Relaxed structures from a DFT study of Ru(acac)2 adsorbed on Al-terminated RuAl(100)

They can include metastable forms and reference structures, such as a clean host or a free molecule. Learned potentials proposed many of the starting structures, and made any amorphous part.

A slab (Al72C10H14O4Ru55), relaxed in rev-vdW-DF2 with the first 72 atoms held:
155
Lattice="12.6974 0 0 0 12.6974 0 0 0 27.5" pbc="T T F"
Al 0 0 6
Al 4.233 0 6
Al 8.465 0 6
Al 2.116 2.116 6
Al 6.349 2.116 6
Al 10.581 2.116 6
Al 0 4.233 6
Al 4.233 4.233 6
Al 8.465 4.233 6
Al 2.116 6.349 6
Al 6.349 6.349 6
Al 10.581 6.349 6
Al 0 8.465 6
Al 4.233 8.465 6
Al 8.465 8.465 6
Al 2.116 10.581 6
Al 6.349 10.581 6
Al 10.581 10.581 6
Ru 2.116 0 7.496
Ru 6.349 0 7.496
Ru 10.581 0 7.496
Ru 0 2.116 7.496
Ru 4.233 2.116 7.496
Ru 8.465 2.116 7.496
Ru 2.116 4.233 7.496
Ru 6.349 4.233 7.496
Ru 10.581 4.233 7.496
Ru 0 6.349 7.496
Ru 4.233 6.349 7.496
Ru 8.465 6.349 7.496
Ru 2.116 8.465 7.496
Ru 6.349 8.465 7.496
Ru 10.581 8.465 7.496
Ru 0 10.581 7.496
Ru 4.233 10.581 7.496
Ru 8.465 10.581 7.496
Al 0 0 8.993
Al 4.233 0 8.993
Al 8.465 0 8.993
Al 2.116 2.116 8.993
Al 6.349 2.116 8.993
Al 10.581 2.116 8.993
Al 0 4.233 8.993
Al 4.233 4.233 8.993
Al 8.465 4.233 8.993
Al 2.116 6.349 8.993
Al 6.349 6.349 8.993
Al 10.581 6.349 8.993
Al 0 8.465 8.993
Al 4.233 8.465 8.993
Al 8.465 8.465 8.993
Al 2.116 10.581 8.993
Al 6.349 10.581 8.993
Al 10.581 10.581 8.993
Ru 2.116 0 10.489
Ru 6.349 0 10.489
Ru 10.581 0 10.489
Ru 0 2.116 10.489
Ru 4.233 2.116 10.489
Ru 8.465 2.116 10.489
Ru 2.116 4.233 10.489
Ru 6.349 4.233 10.489
Ru 10.581 4.233 10.489
Ru 0 6.349 10.489
Ru 4.233 6.349 10.489
Ru 8.465 6.349 10.489
Ru 2.116 8.465 10.489
Ru 6.349 8.465 10.489
Ru 10.581 8.465 10.489
Ru 0 10.581 10.489
Ru 4.233 10.581 10.489
Ru 8.465 10.581 10.489
Al 2.121 2.115 11.948
Al 0 4.233 11.949
Al 10.577 6.35 11.948
Al 0.001 8.468 11.949
Al 12.696 12.694 11.949
Al 4.234 0.003 11.955
Al 8.464 0.003 11.956
Al 6.349 2.142 11.987
Al 10.574 2.114 11.953
Al 4.262 4.232 11.987
Al 8.435 4.233 11.987
Al 6.349 6.323 11.987
Al 2.123 6.351 11.953
Al 4.233 8.462 11.956
Al 8.463 8.462 11.955
Al 2.116 10.579 11.95
Al 6.349 10.581 11.957
Al 10.582 10.584 11.95
Ru 6.348 0.008 13.524
Ru 4.246 2.127 13.524
Ru 8.448 2.131 13.527
Ru 12.694 2.111 13.519
Ru 2.126 4.233 13.509
Ru 10.571 4.232 13.509
Ru 4.249 6.334 13.527
Ru 8.452 6.338 13.524
Ru 0.003 6.354 13.519
Ru 2.113 8.468 13.52
Ru 6.349 8.457 13.524
Ru 10.586 8.475 13.512
Ru 0 10.581 13.537
Ru 4.23 10.581 13.531
Ru 8.468 10.581 13.531
Ru 2.112 12.687 13.512
Ru 10.584 12.694 13.52
Ru 6.349 4.232 13.65
Al 2.132 2.108 14.733
Al 0 4.232 14.743
Al 10.565 6.357 14.733
Al 0.001 0.005 14.775
Al 4.228 0.021 14.765
Al 8.466 0.021 14.763
Al 10.561 2.119 14.758
Al 2.136 6.345 14.758
Al 4.232 8.444 14.763
Al 8.469 8.444 14.765
Al -0.001 8.46 14.775
Al 2.119 10.579 14.778
Al 6.349 10.581 14.766
Al 10.579 10.583 14.778
Al 6.336 2.061 14.947
Al 4.192 4.228 14.937
Al 8.506 4.237 14.937
Al 6.361 6.404 14.948
Ru 6.349 4.232 16.707
O 6.476 2.146 16.789
O 4.24 4.204 16.815
O 8.457 4.26 16.815
O 6.221 6.318 16.79
H 1.72 3.029 17.175
H 10.978 5.431 17.174
C 3.785 3.329 17.765
C 8.913 5.136 17.765
C 6.122 2.675 18.045
C 2.318 3.374 18.039
C 10.38 5.089 18.038
C 6.576 5.789 18.046
H 10.698 4.052 18.238
H 1.999 4.412 18.236
C 4.692 2.58 18.422
C 8.006 5.884 18.422
H 8.156 2.498 18.727
H 4.542 5.965 18.727
H 2.067 2.745 18.902
H 10.632 5.72 18.9
C 7.137 2.35 19.108
C 5.561 6.114 19.108
H 4.385 1.943 19.257
H 8.313 6.521 19.257
H 7.035 1.298 19.431
H 5.661 7.167 19.431
H 6.989 2.992 19.988
H 5.71 5.473 19.989

A slab (Al72C10H14O4Ru55), relaxed in rev-vdW-DF2 with the first 72 atoms held:
155
Lattice="12.6974 0 0 0 12.6974 0 0 0 27.5" pbc="T T F"
Al 0 0 6
Al 4.233 0 6
Al 8.465 0 6
Al 2.116 2.116 6
Al 6.349 2.116 6
Al 10.581 2.116 6
Al 0 4.233 6
Al 4.233 4.233 6
Al 8.465 4.233 6
Al 2.116 6.349 6
Al 6.349 6.349 6
Al 10.581 6.349 6
Al 0 8.465 6
Al 4.233 8.465 6
Al 8.465 8.465 6
Al 2.116 10.581 6
Al 6.349 10.581 6
Al 10.581 10.581 6
Ru 2.116 0 7.496
Ru 6.349 0 7.496
Ru 10.581 0 7.496
Ru 0 2.116 7.496
Ru 4.233 2.116 7.496
Ru 8.465 2.116 7.496
Ru 2.116 4.233 7.496
Ru 6.349 4.233 7.496
Ru 10.581 4.233 7.496
Ru 0 6.349 7.496
Ru 4.233 6.349 7.496
Ru 8.465 6.349 7.496
Ru 2.116 8.465 7.496
Ru 6.349 8.465 7.496
Ru 10.581 8.465 7.496
Ru 0 10.581 7.496
Ru 4.233 10.581 7.496
Ru 8.465 10.581 7.496
Al 0 0 8.993
Al 4.233 0 8.993
Al 8.465 0 8.993
Al 2.116 2.116 8.993
Al 6.349 2.116 8.993
Al 10.581 2.116 8.993
Al 0 4.233 8.993
Al 4.233 4.233 8.993
Al 8.465 4.233 8.993
Al 2.116 6.349 8.993
Al 6.349 6.349 8.993
Al 10.581 6.349 8.993
Al 0 8.465 8.993
Al 4.233 8.465 8.993
Al 8.465 8.465 8.993
Al 2.116 10.581 8.993
Al 6.349 10.581 8.993
Al 10.581 10.581 8.993
Ru 2.116 0 10.489
Ru 6.349 0 10.489
Ru 10.581 0 10.489
Ru 0 2.116 10.489
Ru 4.233 2.116 10.489
Ru 8.465 2.116 10.489
Ru 2.116 4.233 10.489
Ru 6.349 4.233 10.489
Ru 10.581 4.233 10.489
Ru 0 6.349 10.489
Ru 4.233 6.349 10.489
Ru 8.465 6.349 10.489
Ru 2.116 8.465 10.489
Ru 6.349 8.465 10.489
Ru 10.581 8.465 10.489
Ru 0 10.581 10.489
Ru 4.233 10.581 10.489
Ru 8.465 10.581 10.489
Al 4.241 0.001 11.948
Al 10.583 6.342 11.949
Al 8.48 -0.001 11.964
Al 12.686 0.013 11.968
Al 2.109 2.138 11.958
Al 6.352 2.117 11.95
Al 10.589 2.106 11.966
Al 0.002 4.213 11.966
Al 4.229 4.248 11.962
Al 8.465 4.229 11.95
Al 2.123 6.361 11.982
Al 6.335 6.352 11.959
Al 0.012 8.442 11.961
Al 4.215 8.46 11.984
Al 8.45 8.466 11.953
Al 2.132 10.566 11.961
Al 6.356 10.581 11.956
Al 10.564 10.595 11.954
Ru 0.002 10.558 13.423
Ru 2.106 0.014 13.468
Ru 6.358 0.008 13.524
Ru 4.239 2.125 13.522
Ru 8.47 2.115 13.531
Ru 6.349 4.232 13.52
Ru 10.579 4.22 13.522
Ru 2.116 4.252 13.538
Ru 0.017 6.35 13.513
Ru 8.46 6.342 13.521
Ru 6.329 8.469 13.532
Ru 10.572 8.473 13.486
Ru 4.231 10.573 13.511
Ru 8.478 10.583 13.538
Ru 0.004 2.074 13.578
Ru 4.202 6.383 13.572
Ru 2.097 8.472 13.579
Ru 10.62 12.683 13.57
Al 10.601 6.356 14.739
Al 4.212 12.683 14.74
Al 2.126 2.115 14.77
Al 6.35 2.119 14.777
Al 10.588 2.101 14.796
Al 0 4.231 14.764
Al 8.465 4.234 14.777
Al 4.23 4.256 14.775
Al 6.329 6.35 14.76
Al 8.461 8.463 14.751
Al 6.342 10.587 14.762
Al 10.636 10.566 14.822
Al 2.12 10.662 14.824
Al 8.488 12.692 14.777
Al 4.221 8.513 14.948
Al 12.623 8.456 14.87
Al 2.099 6.348 14.964
Al 0.058 12.572 14.971
O 1.692 10.746 16.624
O 12.392 8.63 16.744
Ru 1.784 8.698 16.714
O 1.835 6.563 16.763
O 3.946 8.671 16.79
C 0.548 11.638 16.89
H 6.477 7.696 17.274
H 9.848 8.424 17.327
C 11.625 9.648 17.259
C 12.02 10.96 17.324
H 1.882 0.542 17.492
C 4.402 7.886 17.814
H 11.31 11.621 17.834
C 1.032 12.67 17.902
C 2.097 7.123 18.005
C 10.402 9.134 17.965
H 0.23 0.689 18.144
C 5.854 8.013 18.129
H 6.109 9.068 18.325
H 9.728 9.951 18.258
C 3.504 7.128 18.471
H 0.04 6.854 18.574
H 1.369 12.188 18.838
H 10.703 8.581 18.872
C 1.038 6.801 19.028
H 6.121 7.406 19.003
H 1.191 5.78 19.424
H 3.79 6.557 19.357
H 1.094 7.503 19.872

A slab (Al72C10H14O4Ru55), relaxed in rev-vdW-DF2 with the first 72 atoms held:
155
Lattice="12.6974 0 0 0 12.6974 0 0 0 27.5" pbc="T T F"
Al 0 0 6
Al 4.233 0 6
Al 8.465 0 6
Al 2.116 2.116 6
Al 6.349 2.116 6
Al 10.581 2.116 6
Al 0 4.233 6
Al 4.233 4.233 6
Al 8.465 4.233 6
Al 2.116 6.349 6
Al 6.349 6.349 6
Al 10.581 6.349 6
Al 0 8.465 6
Al 4.233 8.465 6
Al 8.465 8.465 6
Al 2.116 10.581 6
Al 6.349 10.581 6
Al 10.581 10.581 6
Ru 2.116 0 7.496
Ru 6.349 0 7.496
Ru 10.581 0 7.496
Ru 0 2.116 7.496
Ru 4.233 2.116 7.496
Ru 8.465 2.116 7.496
Ru 2.116 4.233 7.496
Ru 6.349 4.233 7.496
Ru 10.581 4.233 7.496
Ru 0 6.349 7.496
Ru 4.233 6.349 7.496
Ru 8.465 6.349 7.496
Ru 2.116 8.465 7.496
Ru 6.349 8.465 7.496
Ru 10.581 8.465 7.496
Ru 0 10.581 7.496
Ru 4.233 10.581 7.496
Ru 8.465 10.581 7.496
Al 0 0 8.993
Al 4.233 0 8.993
Al 8.465 0 8.993
Al 2.116 2.116 8.993
Al 6.349 2.116 8.993
Al 10.581 2.116 8.993
Al 0 4.233 8.993
Al 4.233 4.233 8.993
Al 8.465 4.233 8.993
Al 2.116 6.349 8.993
Al 6.349 6.349 8.993
Al 10.581 6.349 8.993
Al 0 8.465 8.993
Al 4.233 8.465 8.993
Al 8.465 8.465 8.993
Al 2.116 10.581 8.993
Al 6.349 10.581 8.993
Al 10.581 10.581 8.993
Ru 2.116 0 10.489
Ru 6.349 0 10.489
Ru 10.581 0 10.489
Ru 0 2.116 10.489
Ru 4.233 2.116 10.489
Ru 8.465 2.116 10.489
Ru 2.116 4.233 10.489
Ru 6.349 4.233 10.489
Ru 10.581 4.233 10.489
Ru 0 6.349 10.489
Ru 4.233 6.349 10.489
Ru 8.465 6.349 10.489
Ru 2.116 8.465 10.489
Ru 6.349 8.465 10.489
Ru 10.581 8.465 10.489
Ru 0 10.581 10.489
Ru 4.233 10.581 10.489
Ru 8.465 10.581 10.489
Al 10.58 2.121 11.948
Al 8.46 12.695 11.95
Al 0.003 0.004 11.955
Al 2.117 2.116 11.959
Al 6.348 2.119 11.951
Al 0.001 4.236 11.965
Al 4.232 4.239 11.963
Al 8.461 4.241 11.961
Al 2.113 6.345 11.973
Al 6.35 6.346 11.975
Al 10.582 6.348 11.969
Al 0.001 8.455 11.961
Al 4.243 8.46 11.957
Al 8.462 8.46 11.96
Al 2.121 10.584 11.963
Al 6.345 10.581 11.959
Al 10.58 10.58 11.953
Al 4.233 12.694 11.954
Ru 6.349 0.001 13.533
Ru 10.574 0.002 13.508
Ru 0 2.132 13.521
Ru 4.239 2.117 13.514
Ru 8.454 2.117 13.516
Ru 2.103 4.244 13.54
Ru 6.349 4.233 13.548
Ru 10.587 4.243 13.52
Ru 12.695 6.336 13.484
Ru 2.121 8.471 13.495
Ru 6.351 8.464 13.533
Ru 10.59 8.463 13.505
Ru 0.021 10.572 13.511
Ru 4.216 10.579 13.534
Ru 8.462 10.584 13.535
Ru 2.119 12.676 13.531
Ru 4.198 6.346 13.562
Ru 8.502 6.349 13.573
Al 10.573 2.126 14.738
Al 12.691 12.689 14.747
Al 8.472 0.004 14.777
Al 2.119 2.109 14.751
Al 6.345 2.115 14.783
Al 4.207 4.227 14.784
Al 8.49 4.227 14.785
Al 6.346 6.352 14.772
Al 0.026 8.456 14.833
Al 4.21 8.466 14.774
Al 8.489 8.47 14.778
Al 6.329 10.579 14.775
Al 10.609 10.573 14.757
Al 4.226 12.695 14.77
Al 12.683 4.246 14.899
Al 2.015 6.381 14.925
Al 10.69 6.368 14.918
Al 2.108 10.545 14.938
Ru 0.05 6.422 16.591
O 0.16 8.514 16.718
O 12.618 4.39 16.805
O 2.127 10.589 16.772
H 0.132 1.742 17.134
H 10.416 8.148 17.494
H 11.189 2.217 17.591
C 12.226 9.282 17.592
C 1.335 11.039 17.697
H 2.183 0.303 17.848
C 12.25 2.295 17.893
C 12.659 3.732 17.947
C 0.07 10.51 17.998
C 10.972 8.759 18.224
C 1.9 12.165 18.514
O 0.471 6.625 18.563
H 10.34 9.584 18.583
H 12.196 11.04 18.762
H 12.367 1.813 18.87
H 2.829 11.825 18.999
H 11.209 8.102 19.076
C 0.314 4.316 19.158
H 1.207 12.526 19.284
C 0.593 5.675 19.416
H 0.363 3.641 20.012
H 2.092 6.477 20.713
C 1.06 6.099 20.783
H 0.439 6.931 21.15
H 1.033 5.277 21.508

A slab (Al72C10H14O4Ru55), relaxed in rev-vdW-DF2 with the first 72 atoms held:
155
Lattice="12.6974 0 0 0 12.6974 0 0 0 27.5" pbc="T T F"
Al 0 0 6
Al 4.233 0 6
Al 8.465 0 6
Al 2.116 2.116 6
Al 6.349 2.116 6
Al 10.581 2.116 6
Al 0 4.233 6
Al 4.233 4.233 6
Al 8.465 4.233 6
Al 2.116 6.349 6
Al 6.349 6.349 6
Al 10.581 6.349 6
Al 0 8.465 6
Al 4.233 8.465 6
Al 8.465 8.465 6
Al 2.116 10.581 6
Al 6.349 10.581 6
Al 10.581 10.581 6
Ru 2.116 0 7.496
Ru 6.349 0 7.496
Ru 10.581 0 7.496
Ru 0 2.116 7.496
Ru 4.233 2.116 7.496
Ru 8.465 2.116 7.496
Ru 2.116 4.233 7.496
Ru 6.349 4.233 7.496
Ru 10.581 4.233 7.496
Ru 0 6.349 7.496
Ru 4.233 6.349 7.496
Ru 8.465 6.349 7.496
Ru 2.116 8.465 7.496
Ru 6.349 8.465 7.496
Ru 10.581 8.465 7.496
Ru 0 10.581 7.496
Ru 4.233 10.581 7.496
Ru 8.465 10.581 7.496
Al 0 0 8.993
Al 4.233 0 8.993
Al 8.465 0 8.993
Al 2.116 2.116 8.993
Al 6.349 2.116 8.993
Al 10.581 2.116 8.993
Al 0 4.233 8.993
Al 4.233 4.233 8.993
Al 8.465 4.233 8.993
Al 2.116 6.349 8.993
Al 6.349 6.349 8.993
Al 10.581 6.349 8.993
Al 0 8.465 8.993
Al 4.233 8.465 8.993
Al 8.465 8.465 8.993
Al 2.116 10.581 8.993
Al 6.349 10.581 8.993
Al 10.581 10.581 8.993
Ru 2.116 0 10.489
Ru 6.349 0 10.489
Ru 10.581 0 10.489
Ru 0 2.116 10.489
Ru 4.233 2.116 10.489
Ru 8.465 2.116 10.489
Ru 2.116 4.233 10.489
Ru 6.349 4.233 10.489
Ru 10.581 4.233 10.489
Ru 0 6.349 10.489
Ru 4.233 6.349 10.489
Ru 8.465 6.349 10.489
Ru 2.116 8.465 10.489
Ru 6.349 8.465 10.489
Ru 10.581 8.465 10.489
Ru 0 10.581 10.489
Ru 4.233 10.581 10.489
Ru 8.465 10.581 10.489
Al 0.005 8.485 11.94
Al 10.576 10.561 11.94
Al 0.008 0.025 11.972
Al 4.224 0.007 11.963
Al 8.456 0.002 11.951
Al 2.095 2.115 11.984
Al 6.327 2.12 11.965
Al 10.58 2.123 11.977
Al 0.001 4.226 11.977
Al 4.254 4.229 11.965
Al 8.486 4.234 11.984
Al 2.126 6.347 11.951
Al 6.357 6.342 11.963
Al 10.573 6.324 11.972
Al 4.236 8.466 11.952
Al 8.46 8.454 11.954
Al 2.121 10.593 11.954
Al 6.345 10.58 11.952
Ru 2.089 0.025 13.539
Ru 8.446 2.129 13.512
Ru 2.135 4.22 13.512
Ru 8.492 6.324 13.539
Ru 4.245 6.351 13.529
Ru 12.689 6.39 13.466
Ru 10.58 8.442 13.497
Ru 2.125 8.477 13.519
Ru 6.351 8.461 13.527
Ru 0.001 10.604 13.498
Ru 4.23 10.585 13.527
Ru 8.456 10.569 13.519
Ru 6.335 12.695 13.529
Ru 10.59 12.656 13.466
Ru 4.187 2.118 13.563
Ru 12.667 2.132 13.56
Ru 6.394 4.231 13.563
Ru 10.611 4.217 13.56
Al 8.481 0.003 14.74
Al 2.1 6.346 14.74
Al 12.689 8.486 14.747
Al 10.59 10.56 14.747
Al 4.199 0.003 14.782
Al 10.506 1.983 14.837
Al 6.33 2.112 14.776
Al 4.251 4.237 14.776
Al 0.075 4.366 14.837
Al 6.383 6.346 14.782
Al 8.48 8.437 14.763
Al 4.234 8.467 14.774
Al 2.101 10.609 14.764
Al 6.347 10.579 14.774
Al 12.677 0.018 14.947
Al 10.601 6.33 14.948
Al 2.027 2.129 14.998
Al 8.553 4.22 14.998
Ru 11.638 3.176 16.556
O 1.701 1.989 16.749
O 8.879 4.366 16.748
O 10.761 6.619 16.722
O 12.518 12.433 16.723
C 0.781 2.53 17.583
C 9.8 3.825 17.582
C 11.975 0.448 17.682
C 11.3 5.908 17.685
H 10.089 12.131 17.75
H 0.486 6.928 17.761
H 8.793 1.941 17.919
H 1.786 4.415 17.918
C 12.399 1.717 18.112
C 10.879 4.639 18.112
C 12.359 6.657 18.445
C 10.912 12.4 18.438
C 9.179 2.793 18.499
C 1.401 3.563 18.498
H 11.928 7.604 18.808
H 11.339 11.45 18.802
H 2.258 3.094 19.014
H 8.322 3.264 19.014
H 11.982 2.039 19.071
H 11.294 4.316 19.071
H 10.503 0.263 19.285
H 9.879 2.423 19.257
H 0.701 3.934 19.257
H 0.068 6.097 19.294
